Relaxed point defects in TaSb3Zn8Ga4N16 (P1)

Each is one defect in a periodic cell, named by the atoms that it adds and removes. Nearby atoms may have rearranged, and its site needn't be the most stable one. Unless it was free, the lattice is the bulk crystal's, which may come from another functional.

One N vacancy (Ga16N63Sb12Ta4Zn32, charge +1), loosely relaxed in r2SCAN:
127
Lattice="-0.0084 11.3179 -0.0003 -0.0009 -5.6531 -10.6627 -13.1511 0.0006 0.0006" pbc="T T T"
Zn -9.871 -0.972 -10.655
Ta -13.151 -0.95 -10.658
Sb -6.583 -0.947 -10.66
Zn -11.508 -3.773 -10.624
Ga -8.247 -3.791 -10.626
Zn -9.876 4.729 -10.62
N -8.262 -3.813 -8.694
N -1.66 -3.795 -8.722
N -13.08 -0.992 -8.71
N -6.517 -0.979 -8.661
N -8.251 1.857 -8.724
N -1.668 1.863 -8.724
N -13.084 4.662 -8.716
N -6.522 4.671 -8.662
N -11.45 -3.729 -8.587
N -4.901 -3.708 -8.634
N -9.918 -0.935 -8.616
N -3.33 -0.935 -8.627
N -4.907 1.95 -8.637
N -11.489 1.954 -8.63
N -3.334 4.719 -8.629
N -9.911 4.767 -8.584
Ga -11.503 -1.893 -8.007
Zn -8.216 -1.904 -8.03
Ga -4.922 -1.875 -8.01
Zn -1.634 -1.891 -8.005
Sb -9.875 0.958 -8.001
Zn -6.573 0.973 -8.018
Sb -3.291 0.96 -8.003
Zn -0.005 0.964 -8.01
Ga -11.489 3.796 -8.012
Zn -8.23 3.77 -8.028
Ga -4.928 3.782 -8.01
Zn -1.634 3.767 -8.006
Zn -13.145 6.62 -8.028
Zn -6.584 6.632 -8.038
Sb -3.293 6.615 -8.012
Sb -9.848 6.636 -7.777
N -4.952 -1.848 -6.058
N -4.959 3.812 -6.058
N -8.194 -1.926 -5.972
N -11.564 -1.834 -6.043
N -6.627 0.947 -5.976
N -0.081 0.916 -5.958
N -9.828 0.992 -5.994
N -3.242 0.99 -5.999
N -8.19 3.705 -5.97
N -11.567 3.826 -6.05
N -6.64 6.582 -5.981
N -3.253 6.641 -6.006
N -0.096 6.556 -5.961
N -1.579 -1.929 -5.947
N -1.583 3.732 -5.947
Zn -9.872 -0.958 -5.329
Zn -3.272 -0.956 -5.34
Sb -6.556 -0.93 -5.329
Ta -0.011 -0.933 -5.342
Ga -8.214 1.849 -5.336
Zn -11.549 1.874 -5.343
Zn -4.926 1.91 -5.339
Ga -1.653 1.893 -5.341
Sb -6.573 4.694 -5.318
Zn -3.278 4.694 -5.341
Ta -0.008 4.701 -5.333
Ga -8.078 7.619 -5.308
Zn -4.92 7.575 -5.346
Ga -1.68 7.552 -5.343
Zn -11.785 7.679 -5.266
Zn -9.88 4.365 -5.226
N -13.077 -0.996 -3.397
N -8.247 1.848 -3.393
N -1.665 1.859 -3.388
N -13.08 4.662 -3.388
N -8.268 7.504 -3.413
N -1.673 7.517 -3.392
N -6.523 -0.991 -3.33
N -9.913 -0.941 -3.297
N -3.332 -0.939 -3.298
N -11.49 1.939 -3.302
N -4.911 1.945 -3.3
N -9.923 4.701 -3.28
N -6.531 4.67 -3.322
N -3.336 4.719 -3.298
N -11.489 7.598 -3.306
N -4.919 7.603 -3.309
Sb -9.87 0.952 -2.657
Sb -3.29 0.956 -2.664
Zn -0.005 0.957 -2.653
Ga -4.924 3.778 -2.667
Zn -1.64 3.763 -2.663
Sb -9.882 6.597 -2.665
Zn -6.571 6.618 -2.658
Sb -3.298 6.613 -2.665
Zn -8.232 9.437 -2.657
Ga -4.93 9.439 -2.671
Zn -1.641 9.427 -2.669
Ga -11.507 9.45 -2.654
Zn -6.574 0.967 -2.65
Zn -8.205 3.733 -2.636
Ga -11.531 3.755 -2.633
Zn -0.024 6.604 -2.648
N -9.827 0.987 -0.666
N -3.236 0.986 -0.664
N -11.568 3.812 -0.698
N -4.956 3.812 -0.724
N -9.829 6.641 -0.675
N -3.242 6.646 -0.667
N -11.56 9.484 -0.714
N -4.961 9.468 -0.728
N -6.641 0.942 -0.618
N -0.062 0.902 -0.609
N -8.201 3.703 -0.613
N -1.58 3.729 -0.616
N -6.643 6.599 -0.635
N -0.069 6.56 -0.617
N -8.214 9.377 -0.626
N -1.581 9.388 -0.622
Zn -4.933 1.905 -0.013
Ga -1.637 1.887 -0.014
Zn -3.274 4.692 -0.009
Ga -8.231 7.541 -0.006
Ga -1.644 7.548 -0.015
Zn -11.533 7.567 -0.012
Zn -4.935 7.566 -0.013
Zn -3.277 10.348 -0.012
Ta -13.151 10.363 -0.001
Sb -6.585 10.367 0.001

One N vacancy (Ga16N63Sb12Ta4Zn32, charge +3), loosely relaxed in r2SCAN:
127
Lattice="-0.0084 11.3179 -0.0003 -0.0009 -5.6531 -10.6627 -13.1511 0.0006 0.0006" pbc="T T T"
Sb -6.57 -0.939 -10.658
Ga -8.221 1.895 -10.661
Sb -6.583 4.721 -10.656
Ta -0.019 4.705 -10.657
Ta -0.034 -0.933 -10.648
N -8.243 -3.805 -8.717
N -1.663 -3.788 -8.713
N -6.506 -0.98 -8.656
N -8.252 1.856 -8.708
N -1.666 1.854 -8.716
N -13.091 4.661 -8.705
N -6.532 4.674 -8.655
N -11.493 -3.768 -8.61
N -4.906 -3.71 -8.629
N -13.063 -0.993 -8.639
N -9.854 -0.937 -8.601
N -3.317 -0.937 -8.623
N -11.513 1.939 -8.612
N -4.916 1.951 -8.63
N -9.928 4.7 -8.615
N -3.335 4.723 -8.62
Ga -11.434 -1.917 -8.434
Zn -8.155 -1.92 -7.994
Ga -4.913 -1.879 -8.008
Zn -1.654 -1.9 -8.004
Sb -9.878 0.977 -8.003
Zn -6.571 0.967 -7.996
Sb -3.302 0.961 -8.001
Zn -0.022 0.98 -7.991
Ga -11.522 3.78 -7.983
Zn -8.213 3.76 -7.996
Ga -4.933 3.785 -8.002
Zn -1.65 3.763 -8.003
Sb -9.844 6.585 -8.001
Zn -6.568 6.621 -7.997
Sb -3.301 6.617 -7.998
Zn -0.043 6.592 -8.001
N -4.924 -1.855 -6.056
N -4.959 3.819 -6.053
N -8.16 -1.95 -5.959
N -6.648 0.945 -5.96
N -9.877 0.969 -5.989
N -3.253 0.98 -6
N -8.216 3.714 -5.955
N -11.592 3.814 -6.027
N -6.638 6.598 -5.961
N -9.815 6.663 -5.997
N -3.226 6.669 -5.993
N -1.512 -1.876 -5.924
N -0.117 0.846 -5.902
N -1.597 3.715 -5.947
N -0.079 6.591 -5.946
Ta -13.083 -0.965 -5.405
Sb -6.52 -0.939 -5.32
Zn -3.272 -0.941 -5.322
Zn -11.552 1.92 -5.294
Ga -8.22 1.891 -5.318
Zn -4.938 1.92 -5.338
Ga -1.7 1.893 -5.319
Zn -9.87 4.662 -5.304
Sb -6.581 4.71 -5.322
Zn -3.288 4.708 -5.33
Ta -0.036 4.69 -5.334
Ga -8.203 7.534 -5.318
Zn -4.935 7.558 -5.333
Ga -1.657 7.562 -5.307
Zn -9.58 -0.834 -5.231
Zn -11.519 7.22 -5.231
N -13.087 -0.99 -3.505
N -8.262 1.848 -3.38
N -1.68 1.863 -3.382
N -13.09 4.661 -3.393
N -8.254 7.519 -3.378
N -1.671 7.531 -3.374
N -6.522 -0.986 -3.324
N -9.939 -0.936 -3.302
N -3.329 -0.938 -3.294
N -11.51 1.948 -3.267
N -4.916 1.948 -3.303
N -9.932 4.723 -3.264
N -6.533 4.672 -3.323
N -3.335 4.726 -3.291
N -11.5 7.6 -3.294
N -4.918 7.607 -3.299
Zn -6.573 0.967 -2.658
Sb -3.306 0.956 -2.656
Zn -0.035 0.964 -2.672
Zn -8.213 3.757 -2.661
Ga -4.93 3.782 -2.669
Zn -1.65 3.77 -2.664
Zn -6.572 6.622 -2.657
Sb -3.306 6.619 -2.659
Ga -11.527 9.432 -2.673
Ga -4.931 9.436 -2.661
Zn -1.655 9.433 -2.666
Sb -9.883 0.973 -2.639
Ga -11.525 3.788 -2.64
Sb -9.856 6.615 -2.633
Zn -0.034 6.607 -2.649
Zn -8.206 9.408 -2.646
N -3.247 0.986 -0.658
N -11.59 3.83 -0.662
N -4.954 3.811 -0.723
N -3.248 6.647 -0.66
N -11.589 9.489 -0.745
N -4.962 9.472 -0.719
N -6.636 0.944 -0.628
N -0.095 0.887 -0.629
N -9.834 0.986 -0.643
N -8.197 3.716 -0.621
N -1.578 3.733 -0.605
N -6.644 6.604 -0.624
N -0.084 6.554 -0.612
N -9.844 6.667 -0.636
N -8.21 9.381 -0.623
N -1.586 9.389 -0.623
Zn -11.565 1.849 -0.054
Zn -9.834 4.711 -0.052
Ga -8.215 1.879 -0.004
Zn -4.936 1.909 -0.007
Ga -1.659 1.884 -0.012
Zn -3.287 4.699 -0.01
Zn -11.559 7.576 -0.012
Zn -4.94 7.571 -0.008
Ga -1.664 7.551 -0.012
Zn -9.88 10.336 0
Zn -3.287 10.354 -0.002

One N vacancy (Ga16N63Sb12Ta4Zn32, charge +2, atomic moments summing to 0.5 μB), loosely relaxed in r2SCAN:
127
Lattice="-0.0084 11.3179 -0.0003 -0.0009 -5.6531 -10.6627 -13.1511 0.0006 0.0006" pbc="T T T"
Sb -6.578 -0.94 -10.657
Ga -8.224 1.891 -10.661
Sb -6.586 4.719 -10.656
Ta -0.01 -0.941 -10.647
N -8.244 -3.805 -8.715
N -1.663 -3.791 -8.717
N -13.08 -0.988 -8.66
N -6.515 -0.98 -8.655
N -8.25 1.857 -8.711
N -1.669 1.86 -8.719
N -13.088 4.665 -8.711
N -6.53 4.675 -8.656
N -11.492 -3.732 -8.605
N -4.907 -3.711 -8.628
N -9.891 -0.94 -8.589
N -3.329 -0.934 -8.624
N -11.507 1.944 -8.618
N -4.914 1.952 -8.629
N -9.928 4.711 -8.618
N -3.337 4.725 -8.623
Ga -11.482 -1.892 -8.154
Zn -8.18 -1.911 -7.999
Ga -4.921 -1.878 -8.005
Zn -1.655 -1.895 -8.011
Sb -9.876 0.976 -8.001
Zn -6.573 0.969 -7.993
Sb -3.3 0.962 -8
Zn -0.02 0.976 -7.996
Ga -11.519 3.781 -7.988
Zn -8.217 3.763 -7.999
Ga -4.933 3.786 -8.001
Zn -1.646 3.767 -8.005
Sb -9.859 6.599 -8
Zn -6.574 6.623 -7.994
Sb -3.299 6.619 -7.998
Zn -0.029 6.602 -8.004
N -4.935 -1.853 -6.055
N -4.959 3.819 -6.052
N -8.178 -1.946 -5.958
N -6.644 0.944 -5.956
N -9.855 0.988 -5.991
N -3.249 0.982 -5.999
N -8.21 3.718 -5.957
N -11.583 3.816 -6.034
N -6.641 6.6 -5.957
N -9.822 6.663 -5.995
N -3.232 6.662 -5.994
N -1.53 -1.897 -5.939
N -0.099 0.86 -5.922
N -1.593 3.715 -5.949
N -0.077 6.58 -5.948
Ta -13.111 -0.961 -5.402
Zn -9.671 -0.861 -5.27
Sb -6.54 -0.942 -5.321
Zn -3.273 -0.947 -5.329
Zn -11.546 1.914 -5.308
Ga -8.22 1.892 -5.321
Zn -4.936 1.917 -5.337
Ga -1.679 1.887 -5.328
Zn -9.87 4.672 -5.313
Sb -6.582 4.711 -5.321
Zn -3.284 4.702 -5.331
Ta -0.025 4.691 -5.338
Zn -11.526 7.299 -5.252
Ga -8.214 7.537 -5.32
Zn -4.937 7.561 -5.335
Ga -1.653 7.555 -5.319
N -13.074 -1.005 -3.491
N -8.257 1.849 -3.379
N -1.669 1.86 -3.384
N -13.089 4.661 -3.398
N -8.254 7.515 -3.378
N -1.669 7.525 -3.38
N -6.521 -0.987 -3.324
N -9.927 -0.936 -3.303
N -3.328 -0.938 -3.296
N -11.501 1.943 -3.281
N -4.911 1.947 -3.3
N -9.925 4.718 -3.276
N -6.531 4.671 -3.322
N -3.333 4.723 -3.29
N -11.494 7.595 -3.289
N -4.916 7.606 -3.298
Zn -6.572 0.967 -2.659
Sb -3.296 0.958 -2.662
Zn -0.017 0.954 -2.675
Ga -11.52 3.783 -2.658
Zn -8.217 3.757 -2.657
Ga -4.929 3.781 -2.668
Zn -1.641 3.768 -2.661
Zn -6.574 6.623 -2.657
Sb -3.301 6.618 -2.661
Ga -11.517 9.43 -2.678
Zn -8.213 9.411 -2.653
Ga -4.93 9.437 -2.665
Zn -1.646 9.431 -2.675
Sb -9.879 0.967 -2.642
Sb -9.857 6.605 -2.635
Zn -0.025 6.604 -2.649
N -3.242 0.988 -0.662
N -11.583 3.831 -0.702
N -4.957 3.812 -0.721
N -3.245 6.648 -0.662
N -11.582 9.487 -0.743
N -4.962 9.474 -0.72
N -6.636 0.944 -0.627
N -0.081 0.894 -0.627
N -9.836 0.99 -0.643
N -8.204 3.718 -0.615
N -1.573 3.735 -0.604
N -6.64 6.603 -0.624
N -0.078 6.553 -0.61
N -9.836 6.652 -0.637
N -8.209 9.378 -0.624
N -1.583 9.391 -0.627
Zn -11.554 1.895 -0.03
Ga -8.219 1.879 -0.002
Zn -4.935 1.909 -0.006
Ga -1.65 1.887 -0.014
Zn -9.866 4.687 -0.013
Zn -3.282 4.698 -0.01
Zn -11.547 7.573 -0.014
Zn -4.939 7.571 -0.007
Ga -1.655 7.55 -0.015
Zn -9.879 10.341 -0.002
Zn -3.283 10.354 -0.006
Ta -0.01 10.362 0
